Relaxed structures: P63/mmc MoS2(0001) on R-3m GeSb2Te4(0001)

7 cells of MoS2(0001) on 4 of GeSb2Te4(0001), with [1-540] along [1-210]; the film is strained by +1.4% and +1.4% in the plane and −0.3% along its normal. The learned potential PET-MAD placed the film on the substrate, for up to three pairs of terminations. DFT then relaxed up to 6 Å on each side of the interface, with the rest of the substrate held and the rest of the film rigid, and the same atoms of each slab alone.

The interface (8 Ge, 28 Mo, 56 S, 16 Sb and 32 Te atoms), relaxed in r2SCAN+rVV10:
140
Lattice="8.5197 0 0 -4.2598 7.3783 0 0 0 64" pbc="T T F"
Te 0.002 2.46 7.288
Te 4.262 2.46 7.288
Te -2.128 6.149 7.288
Te 2.132 6.149 7.288
Sb 2.136 1.232 8.987
Sb 6.395 1.232 8.987
Sb 0.006 4.921 8.987
Sb 4.265 4.921 8.987
Te 0.001 0.002 10.997
Te 4.261 0.002 10.997
Te -2.129 3.692 10.997
Te 2.131 3.692 10.997
Ge 0 2.459 12.654
Ge 4.26 2.459 12.654
Ge -2.13 6.149 12.654
Ge 2.13 6.149 12.654
Te 2.13 1.23 14.343
Te 6.39 1.23 14.343
Te 0 4.919 14.343
Te 4.26 4.919 14.343
Sb 0 0 16.351
Sb 4.26 0 16.351
Sb -2.13 3.689 16.351
Sb 2.13 3.689 16.351
Te 0 2.459 18.051
Te 4.26 2.459 18.051
Te -2.13 6.149 18.051
Te 2.13 6.149 18.051
Te 2.13 1.23 21.007
Te 6.39 1.23 21.007
Te 0 4.919 21.007
Te 4.26 4.919 21.007
Sb 0 0 22.707
Sb 4.26 0 22.707
Sb -2.13 3.689 22.707
Sb 2.13 3.689 22.707
Te 0 2.459 24.715
Te 4.26 2.459 24.715
Te -2.13 6.149 24.715
Te 2.13 6.149 24.715
Ge 2.13 1.23 26.404
Ge 6.39 1.23 26.404
Ge 0 4.919 26.404
Ge 4.26 4.919 26.404
Te -2.1 3.683 28.08
Te 2.15 3.68 28.078
Te -4.242 7.359 28.084
Te 0.012 7.371 28.081
Sb -0.016 2.472 30.076
Sb 4.243 2.467 30.069
Sb -2.146 6.16 30.085
Sb 2.116 6.157 30.082
Te 2.173 1.235 31.776
Te 6.41 1.226 31.784
Te 0.017 4.886 31.784
Te 4.255 4.913 31.778
S 1.557 0.707 35.216
S 4.602 1.77 35.193
S -0.868 2.826 35.193
S 2.173 3.876 35.191
S 5.226 4.933 35.212
S -0.265 5.996 35.208
S 2.786 7.034 35.196
Mo 3.387 0.367 36.748
Mo 6.431 1.418 36.733
Mo 0.954 2.472 36.74
Mo 3.999 3.527 36.738
Mo -1.475 4.581 36.747
Mo 1.563 5.634 36.738
Mo 4.605 6.685 36.752
S 1.562 0.718 38.29
S 4.611 1.773 38.28
S -0.87 2.819 38.279
S 2.173 3.877 38.278
S 5.217 4.926 38.288
S -0.258 5.987 38.286
S 2.776 7.04 38.281
S 3.395 0.368 41.38
S 6.437 1.422 41.38
S 0.96 2.476 41.38
S 4.003 3.53 41.38
S -1.474 4.584 41.38
S 1.569 5.638 41.38
S 4.612 6.692 41.38
Mo 1.569 0.719 42.925
Mo 4.611 1.773 42.925
Mo -0.866 2.827 42.925
Mo 2.177 3.881 42.925
Mo 5.22 4.935 42.925
Mo -0.257 5.989 42.925
Mo 2.786 7.043 42.925
S 3.394 0.367 44.47
S 6.437 1.421 44.47
S 0.96 2.475 44.47
S 4.003 3.529 44.47
S -1.474 4.583 44.47
S 1.569 5.637 44.47
S 4.611 6.691 44.47
S 1.555 0.724 47.56
S 4.598 1.778 47.56
S -0.879 2.832 47.56
S 2.164 3.886 47.56
S 5.207 4.94 47.56
S -0.27 5.995 47.56
S 2.772 7.048 47.56
Mo 3.381 0.372 49.104
Mo 6.424 1.426 49.104
Mo 0.947 2.48 49.104
Mo 3.99 3.534 49.104
Mo -1.487 4.588 49.104
Mo 1.556 5.643 49.104
Mo 4.598 6.697 49.104
S 1.556 0.723 50.65
S 4.598 1.777 50.65
S -0.879 2.831 50.65
S 2.164 3.885 50.65
S 5.207 4.939 50.65
S -0.27 5.993 50.65
S 2.773 7.047 50.65
S 3.38 0.373 53.693
S 6.423 1.427 53.693
S 0.946 2.481 53.693
S 3.988 3.535 53.693
S -1.489 4.589 53.693
S 1.554 5.643 53.693
S 4.597 6.697 53.693
Mo 1.554 0.723 55.238
Mo 4.596 1.777 55.238
Mo -0.881 2.831 55.238
Mo 2.162 3.885 55.238
Mo 5.205 4.939 55.238
Mo -0.272 5.993 55.238
Mo 2.771 7.047 55.238
S 3.38 0.372 56.782
S 6.423 1.426 56.782
S 0.946 2.48 56.782
S 3.989 3.534 56.782
S -1.488 4.588 56.782
S 1.555 5.642 56.782
S 4.597 6.696 56.782

The strained slab of P63/mmc MoS2(0001) alone (28 Mo and 56 S atoms), relaxed in r2SCAN+rVV10:
84
Lattice="8.5197 0 0 -4.2598 7.3783 0 0 0 34.56" pbc="T T F"
S 1.565 0.721 6.501
S 4.608 1.774 6.501
S -0.869 2.829 6.501
S 2.174 3.883 6.501
S 5.216 4.937 6.501
S -0.26 5.991 6.501
S 2.782 7.045 6.501
Mo 3.39 0.369 8.041
Mo 6.433 1.423 8.041
Mo 0.956 2.477 8.041
Mo 3.999 3.531 8.041
Mo -1.478 4.585 8.041
Mo 1.565 5.64 8.041
Mo 4.607 6.694 8.041
S 1.565 0.721 9.582
S 4.608 1.774 9.582
S -0.869 2.829 9.582
S 2.174 3.883 9.582
S 5.216 4.937 9.582
S -0.26 5.991 9.581
S 2.782 7.045 9.582
S 3.392 0.368 12.643
S 6.435 1.422 12.643
S 0.958 2.476 12.643
S 4 3.53 12.643
S -1.477 4.584 12.643
S 1.566 5.638 12.643
S 4.609 6.692 12.643
Mo 1.566 0.719 14.188
Mo 4.609 1.773 14.188
Mo -0.868 2.827 14.188
Mo 2.174 3.881 14.188
Mo 5.217 4.935 14.188
Mo -0.26 5.989 14.188
Mo 2.783 7.043 14.188
S 3.392 0.367 15.733
S 6.434 1.421 15.733
S 0.957 2.475 15.733
S 4 3.529 15.733
S -1.477 4.583 15.733
S 1.566 5.637 15.733
S 4.609 6.691 15.733
S 1.552 0.724 18.823
S 4.595 1.778 18.823
S -0.882 2.832 18.823
S 2.161 3.886 18.823
S 5.204 4.94 18.823
S -0.273 5.994 18.823
S 2.77 7.048 18.823
Mo 3.379 0.372 20.368
Mo 6.421 1.426 20.368
Mo 0.945 2.48 20.368
Mo 3.987 3.534 20.368
Mo -1.49 4.588 20.368
Mo 1.553 5.642 20.368
Mo 4.596 6.697 20.368
S 1.553 0.723 21.913
S 4.596 1.777 21.913
S -0.881 2.831 21.913
S 2.162 3.885 21.913
S 5.204 4.939 21.913
S -0.273 5.993 21.913
S 2.77 7.047 21.913
S 3.377 0.372 24.956
S 6.42 1.426 24.956
S 0.943 2.481 24.956
S 3.986 3.535 24.956
S -1.491 4.589 24.956
S 1.551 5.643 24.956
S 4.594 6.697 24.956
Mo 1.551 0.723 26.501
Mo 4.594 1.777 26.501
Mo -0.883 2.831 26.501
Mo 2.16 3.885 26.501
Mo 5.202 4.939 26.501
Mo -0.275 5.993 26.501
Mo 2.768 7.047 26.501
S 3.378 0.372 28.045
S 6.42 1.426 28.045
S 0.943 2.48 28.045
S 3.986 3.534 28.045
S -1.491 4.588 28.045
S 1.552 5.642 28.045
S 4.595 6.696 28.045
